Relaxed crystal structures

MgNiAl2 (Fm-3m), relaxed in PBE:
{"group": "Fm-3m", "cell": {"a": 6.177}, "sites": [["Al", "8c", 0.25, 0.25, 0.25], ["Mg", "4a", 0, 0, 0], ["Ni", "4b", 0.5, 0.5, 0.5]]}

Ni2ZnGe (Fm-3m), relaxed in PBE:
{"group": "Fm-3m", "cell": {"a": 5.816}, "sites": [["Ni", "8c", 0.25, 0.25, 0.25], ["Zn", "4a", 0, 0, 0], ["Ge", "4b", 0.5, 0.5, 0.5]]}

NiCuBe2 (Fm-3m), relaxed in PBE:
{"group": "Fm-3m", "cell": {"a": 5.309}, "sites": [["Be", "8c", 0.25, 0.25, 0.25], ["Cu", "4a", 0, 0, 0], ["Ni", "4b", 0.5, 0.5, 0.5]]}

CoNiBe2 (Fm-3m), relaxed in PBE:
{"group": "Fm-3m", "cell": {"a": 5.193}, "sites": [["Be", "8c", 0.25, 0.25, 0.25], ["Co", "4a", 0, 0, 0], ["Ni", "4b", 0.5, 0.5, 0.5]]}

MgNi2Sb (Fm-3m), relaxed in PBE:
{"group": "Fm-3m", "cell": {"a": 6.185}, "sites": [["Ni", "8c", 0.25, 0.25, 0.25], ["Mg", "4a", 0, 0, 0], ["Sb", "4b", 0.5, 0.5, 0.5]]}

NiSi (Pm-3m), relaxed in PBE:
{"group": "Pm-3m", "cell": {"a": 2.838}, "sites": [["Ni", "1a", 0, 0, 0], ["Si", "1b", 0.5, 0.5, 0.5]]}

NiBe2Al (Fm-3m), relaxed in PBE:
{"group": "Fm-3m", "cell": {"a": 5.44}, "sites": [["Be", "8c", 0.25, 0.25, 0.25], ["Al", "4a", 0, 0, 0], ["Ni", "4b", 0.5, 0.5, 0.5]]}
